Relaxed point defects in Sc6Nb2C7 (Fm-3m)

Each is one defect in a periodic cell, named by the atoms that it adds and removes. Nearby atoms may have rearranged, and its site needn't be the most stable one. Unless it was free, the lattice is the bulk crystal's, which may come from another functional.

One interstitial He atom (C28HeNb8Sc24, net moment 2.3 μB), relaxed in r2SCAN with the lattice free:
61
Lattice="0 9.1941 0 -9.1941 0 0 0 0 9.1941" pbc="T T T"
Sc -4.581 4.581 2.198
Sc -9.178 9.178 2.198
C -9.178 2.291 2.275
Nb -6.886 2.289 2.277
C -4.581 2.285 2.28
Nb -2.277 2.289 2.277
C -6.888 4.581 2.275
C -2.275 4.581 2.275
C -9.178 6.872 2.275
Nb -6.886 6.874 2.277
C -4.581 6.877 2.28
Nb -2.277 6.874 2.277
C -6.882 9.178 2.28
C -2.28 9.178 2.28
Sc -9.178 4.581 2.44
Sc -4.581 9.178 2.38
Sc -4.581 2.185 4.581
C -6.882 2.285 4.581
C -2.28 2.285 4.581
Sc -9.178 2.367 4.581
C -9.178 4.581 4.581
Sc -6.964 4.581 4.581
Sc -2.198 4.581 4.581
Sc -9.178 6.795 4.581
C -6.882 6.877 4.581
C -2.28 6.877 4.581
Sc -4.581 6.977 4.581
Sc -6.782 9.178 4.581
C -4.581 9.178 4.581
Sc -2.38 9.178 4.581
Sc -9.178 4.581 6.722
Sc -4.581 9.178 6.782
C -9.178 2.29 6.887
Nb -6.886 2.289 6.886
C -4.581 2.285 6.882
Nb -2.277 2.289 6.886
C -6.887 4.581 6.887
C -2.275 4.581 6.888
C -9.178 6.872 6.888
Nb -6.886 6.874 6.886
C -4.581 6.877 6.882
Nb -2.277 6.874 6.886
C -6.882 9.178 6.882
C -2.28 9.178 6.882
Sc -4.581 4.581 6.964
Sc -9.178 9.178 6.964
Sc -9.178 2.125 9.178
C -6.887 2.29 9.178
C -2.275 2.291 9.178
Sc -4.581 2.367 9.178
He -9.178 4.581 9.178
Sc -6.722 4.581 9.178
C -4.581 4.581 9.178
Sc -2.44 4.581 9.178
Sc -4.581 6.795 9.178
C -6.888 6.872 9.178
C -2.275 6.872 9.178
Sc -9.178 7.037 9.178
C -9.178 9.178 9.178
Sc -6.964 9.178 9.178
Sc -2.198 9.178 9.178
